Relaxed structures from a DFT study of a C dangling bond (backed by three Si) near the interface of SiO2 on 4H-SiC(1-100)

They can include metastable forms and reference structures, such as a clean host or a free molecule. Learned potentials proposed many of the starting structures, and made any amorphous part.

A periodic cell (C160H7O138Si224, charge +1), relaxed in HSE06:
529
Lattice="12.3112 10.0772 0 -12.3112 10.0772 0 -0.1149 0.7693 25.09" pbc="T T T"
Si -4.682 5.17 0.193
Si 4.54 5.265 0.178
C -4.54 7.074 0.209
C 7.773 7.073 0.208
C -7.697 7.192 0.163
C 1.493 7.183 0.249
C 4.621 7.191 0.162
H -9.268 10.026 0.184
Si -4.679 15.243 0.194
Si 4.532 15.357 0.181
Si 1.479 5.282 0.324
Si 1.486 15.372 0.325
C 1.498 17.26 0.251
Si -1.56 5.144 0.364
C -1.564 7.038 0.377
Si -1.558 15.223 0.365
C -1.563 17.114 0.377
Si 3.033 2.78 1.128
C -3.155 4.542 1.14
Si 3.068 7.68 1.125
Si -9.247 7.762 1.139
Si -6.14 7.771 1.064
Si 6.18 7.766 1.069
Si -6.208 12.765 1.149
Si 6.112 12.78 1.148
Si 3.033 12.867 1.123
C -3.154 14.62 1.141
C -6.229 14.654 1.061
C 6.08 14.657 1.063
Si -0.011 2.645 1.17
Si -3.119 2.698 1.238
C -0.007 4.535 1.186
C 3.041 4.681 1.192
Si -3.093 7.756 1.212
Si -0.03 7.755 1.198
Si 9.223 7.756 1.212
C -9.261 9.63 1.208
C -0.073 9.636 1.208
C -6.136 9.655 1.173
C -3.112 9.653 1.194
C 6.183 9.652 1.177
C 9.199 9.652 1.194
Si -0.018 12.735 1.168
Si -3.122 12.775 1.239
C -0.004 14.615 1.188
C 3.041 14.753 1.196
Si -0.023 17.837 1.194
C -0.07 19.715 1.207
C 3.059 9.504 1.524
C 1.535 2.088 2.037
Si -7.712 10.279 2.031
Si 4.662 10.308 2.05
C -7.755 12.18 2.011
C 1.537 12.166 2.037
C 4.557 12.182 2.01
C -1.563 2.081 2.081
Si -10.805 10.27 2.051
Si -4.642 10.267 2.102
Si -1.593 10.267 2.11
Si 1.45 10.296 2.072
Si 7.685 10.271 2.106
Si 10.732 10.263 2.107
C -4.672 12.163 2.078
C -1.562 12.159 2.083
C 7.64 12.165 2.079
Si -6.195 5.221 2.883
Si -3.127 5.213 2.924
Si 6.119 5.213 2.882
C -6.157 7.118 2.861
C 6.155 7.116 2.862
Si -3.126 15.29 2.925
C 3.06 17.216 2.926
Si -0.027 5.197 2.957
Si 3.049 5.228 2.958
C -3.098 7.109 2.959
C -0.021 7.101 2.953
C 3.059 7.137 2.951
Si -0.025 15.281 2.958
Si 3.051 15.331 2.957
C -3.098 17.186 2.959
C -0.02 17.179 2.952
Si -1.565 2.704 3.841
Si 1.518 2.701 3.821
C -4.663 4.596 3.807
C -1.58 4.592 3.822
C 1.514 4.597 3.848
C 4.592 4.602 3.811
Si -4.644 7.736 3.82
Si -1.563 7.731 3.848
Si 1.507 7.737 3.842
Si 4.62 7.741 3.8
Si 7.674 7.735 3.823
Si -7.703 7.753 3.79
C -10.806 9.636 3.827
C -7.711 9.642 3.81
C 4.592 9.63 3.831
Si -7.736 12.782 3.803
Si -4.655 12.784 3.836
Si -1.568 12.785 3.842
Si 1.518 12.79 3.828
Si 4.576 12.794 3.81
Si 7.66 12.789 3.837
C -4.663 14.672 3.807
C -1.58 14.67 3.822
C 1.516 14.674 3.847
C 4.591 14.678 3.81
Si -1.557 17.81 3.845
Si 1.519 17.825 3.831
C -4.638 9.624 3.854
C -1.572 9.622 3.861
C 1.51 9.626 3.85
C 7.676 9.625 3.855
C 10.741 9.621 3.861
Si -0.025 0.184 4.728
C -0.025 2.082 4.712
Si -9.259 10.261 4.704
Si -6.184 10.264 4.713
Si -3.108 10.261 4.742
Si -0.046 10.272 4.738
Si 3.051 10.27 4.721
Si 6.148 10.275 4.722
Si 9.214 10.261 4.742
C -9.263 12.158 4.701
C -6.195 12.159 4.693
C -3.107 12.158 4.72
C -0.026 12.162 4.712
C 3.048 12.159 4.703
C 6.117 12.16 4.693
C 9.204 12.158 4.72
Si -4.649 5.228 5.591
Si -1.573 5.225 5.601
Si 1.507 5.222 5.625
Si 4.591 5.223 5.591
C -7.711 7.125 5.574
C -4.641 7.119 5.593
C -1.563 7.116 5.614
C 1.513 7.119 5.616
C 4.601 7.122 5.579
C 7.67 7.118 5.594
Si -4.649 15.303 5.591
Si -1.573 15.304 5.602
Si 1.508 15.306 5.623
Si 4.591 15.307 5.589
C -1.562 17.194 5.614
C 1.514 17.198 5.611
Si -0.034 2.706 6.486
C -3.105 4.596 6.482
C -0.042 4.596 6.498
C 3.054 4.596 6.496
Si -6.176 7.746 6.476
Si -3.104 7.744 6.495
Si -0.033 7.74 6.51
Si 3.061 7.741 6.489
Si 6.139 7.743 6.479
C -9.263 9.631 6.479
C -6.178 9.633 6.481
C -3.096 9.632 6.505
C -0.027 9.629 6.5
C 3.048 9.631 6.486
C 6.13 9.631 6.481
C 9.216 9.632 6.506
Si -9.267 12.78 6.474
Si -6.185 12.78 6.461
Si -3.101 12.784 6.494
Si -0.035 12.788 6.489
Si 3.044 12.787 6.478
Si 6.126 12.785 6.464
Si 9.212 12.784 6.494
C -6.189 14.669 6.465
C -3.105 14.673 6.482
C -0.041 14.675 6.498
C 3.054 14.675 6.495
C 6.122 14.67 6.465
Si -3.1 17.821 6.495
Si -0.028 17.82 6.506
Si 3.061 17.82 6.485
C -0.028 19.708 6.498
C -7.722 12.155 7.324
C 4.59 12.156 7.324
C -1.56 2.088 7.394
C 1.498 2.08 7.355
Si -10.803 10.262 7.376
Si -7.721 10.26 7.355
Si -4.64 10.264 7.372
Si -1.563 10.269 7.4
Si 1.506 10.265 7.382
Si 4.591 10.263 7.36
Si 7.677 10.266 7.373
Si 10.754 10.267 7.398
C -4.646 12.158 7.35
C -1.56 12.166 7.394
C 1.498 12.158 7.355
C 7.665 12.158 7.35
C -6.166 7.118 8.242
C 6.145 7.117 8.243
Si -6.188 15.301 8.235
Si 6.123 15.304 8.234
Si -3.102 5.229 8.263
Si -0.05 5.225 8.284
Si 3.054 5.222 8.284
C -3.1 7.122 8.267
C -0.038 7.119 8.288
C 3.062 7.118 8.269
Si -3.102 15.306 8.263
Si -0.05 15.305 8.284
Si 3.054 15.302 8.284
C -3.1 17.199 8.267
C -0.037 17.197 8.287
C 3.062 17.195 8.268
Si 1.487 2.697 9.125
C -4.655 4.596 9.091
C 1.489 4.588 9.146
Si -7.689 7.733 9.141
Si -4.636 7.749 9.15
Si 4.623 7.732 9.143
C -7.714 9.616 9.117
C -4.629 9.634 9.14
C 4.597 9.616 9.118
C 7.681 9.634 9.139
Si -7.718 12.782 9.077
Si -4.647 12.786 9.119
Si 1.487 12.776 9.127
Si 4.593 12.784 9.079
Si 7.664 12.787 9.12
C -4.655 14.673 9.091
C 1.489 14.666 9.146
Si -1.558 2.714 9.184
C -1.584 4.606 9.208
C 4.608 4.595 9.163
Si -1.582 7.748 9.185
Si 1.513 7.743 9.154
Si 7.677 7.749 9.15
C -10.809 9.63 9.152
C -1.552 9.638 9.173
C 1.501 9.63 9.154
C 10.758 9.638 9.173
Si -1.559 12.792 9.185
C -1.584 14.683 9.208
C 4.608 14.672 9.163
Si -1.58 17.826 9.184
Si 1.514 17.821 9.153
C -9.258 12.124 9.904
C -6.201 12.148 9.949
C 3.053 12.124 9.904
C 6.11 12.148 9.95
Si -9.25 10.227 10.005
Si 3.061 10.228 10.007
Si -6.182 10.265 9.987
Si -3.094 10.276 10.043
Si 6.13 10.266 9.989
Si 9.219 10.276 10.042
C -3.115 12.158 10.013
C 9.196 12.158 10.013
C -0.014 2.098 10.102
Si -0.023 10.271 10.085
C -0.014 12.175 10.103
Si -0.022 20.348 10.084
Si -4.664 5.235 10.838
Si -4.663 15.312 10.838
Si 1.48 5.235 10.914
C -7.645 7.114 10.923
C -4.631 7.135 10.929
C 1.517 7.126 10.927
C 4.666 7.114 10.924
C 7.68 7.135 10.93
Si 1.48 15.313 10.914
C 1.517 17.203 10.927
Si 4.648 5.22 10.975
Si -1.596 5.257 11.016
C -1.602 7.151 10.988
Si -1.596 15.335 11.017
Si 4.648 15.298 10.975
C -1.602 17.229 10.988
Si -9.276 12.777 11.601
Si 3.035 12.777 11.602
C 3.033 4.588 11.732
Si -6.244 12.754 11.702
Si 6.067 12.754 11.703
C 3.033 14.664 11.732
C -3.193 4.565 11.775
Si 3.11 7.696 11.768
Si -6.136 7.807 11.824
Si -0.032 7.762 11.805
Si 6.176 7.807 11.825
C -9.236 9.569 11.784
C 3.075 9.568 11.785
C -6.173 9.68 11.75
C -3.089 9.698 11.829
C 6.139 9.68 11.751
C 9.222 9.698 11.829
Si -3.102 12.764 11.786
Si 9.209 12.764 11.785
C -6.105 14.626 11.844
C -3.193 14.643 11.776
C 6.207 14.627 11.844
Si -0.031 17.839 11.805
Si 3.11 17.774 11.767
Si -0.013 2.752 11.918
C -0.047 4.649 11.921
Si -3.139 7.822 11.868
C -0.018 9.626 11.879
Si -0.013 12.83 11.92
C -0.047 14.726 11.921
Si -3.138 17.899 11.868
C -0.018 19.703 11.878
C 1.615 2.051 12.643
Si -7.719 10.281 12.64
Si 4.593 10.281 12.64
C 1.615 12.128 12.645
C -7.797 12.17 12.577
C -4.708 12.201 12.623
C 4.514 12.17 12.578
C 7.603 12.201 12.623
C -1.576 2.088 12.704
Si -10.74 10.222 12.683
Si 1.572 10.222 12.684
Si -4.663 10.335 12.66
Si 7.649 10.335 12.66
C -1.576 12.165 12.705
Si -1.549 10.294 12.787
Si 10.762 10.294 12.786
O -3.618 4.944 13.127
O -3.619 15.021 13.127
O 3.28 6.923 13.217
O 3.281 17 13.217
O -0.079 7.1 13.302
O -0.079 17.177 13.302
Si 2.985 5.334 13.437
Si 2.985 15.412 13.437
O -5.926 7.508 13.45
O 6.385 7.508 13.45
O -3.343 7.57 13.496
Si -5.159 14.524 13.507
Si 7.153 14.524 13.507
O -3.343 17.647 13.496
Si 0.077 5.506 13.61
Si 0.078 15.583 13.611
H -1.644 2.478 13.729
H -1.644 12.556 13.729
O 2.122 2.528 13.922
O 2.122 12.604 13.923
O -4.998 12.913 13.86
O 7.313 12.913 13.86
H -7.678 9.83 14.045
H 4.633 9.829 14.045
Si -8.55 12.857 14.112
Si 3.761 12.857 14.112
O 1.56 5.249 14.178
O -10.575 9.716 14.211
O -4.703 9.73 14.173
O 1.737 9.713 14.212
O 7.608 9.73 14.173
O 1.561 15.326 14.178
O 3.997 4.404 14.308
Si -4.656 8.105 14.325
Si 7.655 8.105 14.325
O 3.998 14.481 14.308
O -1.488 9.835 14.359
O 10.821 9.835 14.358
O -5.681 5.12 14.84
O -0.923 5.09 14.805
O -5.684 15.197 14.839
O -0.92 15.167 14.807
O -8.118 12.165 15.477
O 4.194 12.165 15.477
O 2.794 7.742 15.748
Si 1.767 9.003 15.661
O 2.794 17.821 15.742
Si 1.767 19.082 15.659
O -4.656 7.834 15.917
O 7.655 7.834 15.917
Si -1.123 9.421 15.888
Si -1.123 19.498 15.887
O 0.24 8.536 15.953
O 0.24 18.614 15.952
Si -0.967 4.685 16.37
Si -0.966 14.763 16.372
Si -6.201 15.239 16.366
Si 6.11 15.241 16.366
O -1.286 3.102 16.456
O -7.232 6.412 16.453
O 5.08 6.412 16.457
O -1.285 13.179 16.457
O -2.353 8.686 16.6
O -2.352 18.761 16.599
O -10.018 10.1 16.742
O 2.294 10.101 16.742
Si -8.32 7.528 16.828
Si 3.993 7.528 16.832
O -0.796 10.703 16.794
O 11.514 10.703 16.792
Si -8.107 12.916 16.911
Si 4.206 12.917 16.911
O -6.82 13.865 16.948
O 5.492 13.865 16.947
O 2.962 3.853 17.104
O 0.46 4.929 17.133
O -2.172 5.453 17.102
O -7.68 9.024 17.084
O 4.632 9.025 17.087
O 2.963 13.93 17.105
O 0.461 15.005 17.137
O -2.171 15.53 17.103
O -4.875 5.269 17.23
Si -3.804 8.36 17.231
Si 8.508 8.359 17.231
O -4.873 15.344 17.228
Si -0.611 2.039 17.469
Si -0.61 12.116 17.47
O 0.937 2.427 17.715
Si -8.71 10.15 17.709
Si 3.602 10.152 17.709
O 0.939 12.502 17.714
Si 1.537 3.926 17.837
Si 1.539 14.001 17.84
O -8.117 11.645 17.918
O 4.196 11.646 17.918
Si -3.513 5.536 18.001
O -4.53 9.642 17.963
O 7.784 9.643 17.962
Si -3.513 15.612 18
O 3.269 7.112 18.226
O 3.263 17.188 18.218
O -3.641 7.144 18.326
O -3.643 17.22 18.325
O -1.273 2.144 18.931
O -1.271 12.221 18.932
O -3.444 4.375 19.148
O -3.445 14.451 19.148
O -9.11 9.603 19.182
O 3.201 9.607 19.183
O 1.805 4.337 19.375
O 1.808 14.406 19.379
Si -4.303 10.212 19.499
Si 8.014 10.213 19.496
Si -8.974 8.026 19.552
Si 3.336 8.032 19.557
O -2.734 9.8 19.642
O 9.581 9.796 19.641
O -4.433 11.872 19.783
O 7.882 11.872 19.782
O -7.502 7.777 20.158
O 4.802 7.786 20.179
Si -3.766 13.336 20.311
Si 8.548 13.337 20.311
O -0.62 8.181 20.366
O -0.616 18.255 20.369
Si -1.037 2.177 20.53
O 2.078 7.643 20.467
O -5.31 9.324 20.468
O 7.004 9.327 20.466
Si -1.039 12.254 20.532
O 2.081 17.712 20.463
Si -1.647 9.392 20.758
Si -1.643 19.467 20.758
Si 1.203 4.35 20.87
Si 1.203 14.424 20.873
O 0.187 3.104 21.018
O 0.186 13.177 21.023
O -2.415 2.809 21.089
O 0.404 5.757 21.062
Si 0.613 7.364 21.07
Si -6.208 8.078 21.069
Si 6.106 8.088 21.073
O -0.79 10.739 21.061
O 11.522 10.739 21.058
O -2.417 12.886 21.088
O 0.404 15.829 21.059
Si 0.617 17.437 21.072
O -5.381 6.69 21.254
O 6.923 6.696 21.266
O -4.537 14.272 21.435
O 7.777 14.269 21.437
O 2.429 4.153 21.949
O -2.631 8.983 21.966
O 9.68 8.982 21.964
O 2.429 14.223 21.953
Si -4.517 5.654 22.166
Si -4.519 15.732 22.168
O -3.078 6.431 22.368
O -3.08 16.509 22.366
O -6.822 8.358 22.533
O 5.503 8.394 22.541
O 0.628 7.908 22.583
O 0.636 17.974 22.585
Si -2.938 7.895 23.081
O -9.372 8.98 23.14
O 2.939 8.976 23.144
Si -2.934 17.971 23.08
Si 2.741 4.51 23.493
Si 2.74 14.583 23.497
Si -7.833 8.937 23.623
Si 4.477 8.948 23.624
O -4.999 5.473 23.721
Si 1.408 8.799 23.651
O -11.547 10.302 23.703
O 0.782 10.311 23.721
O -5 15.55 23.722
Si 1.41 18.872 23.657
O 4.091 5.421 23.763
O -7.34 10.498 23.758
O 4.939 10.513 23.799
O 4.09 15.49 23.769
O 1.46 5.425 23.917
O -4.306 8.244 23.93
O 8.008 8.243 23.932
O -1.812 10.947 23.917
O 10.493 10.947 23.914
O -4.659 10.981 23.881
O 7.643 10.976 23.884
O 1.458 15.491 23.924
H -1.618 5.5 24.043
H -1.62 15.574 24.045
O -1.664 8.117 24.066
O -1.662 18.192 24.065
Si -0.328 1.036 24.579
O 2.859 3.271 24.574
Si -0.326 11.123 24.578
Si -6.134 11.197 24.57
Si 6.175 11.206 24.573
Si -3.238 11.286 24.619
Si 9.071 11.285 24.619
O 2.86 13.336 24.577
O -0.092 2.653 24.782
O -0.088 12.734 24.786
O -6.346 12.804 24.762
O 5.964 12.809 24.766
O -3.222 12.905 24.831
O 9.077 12.903 24.83
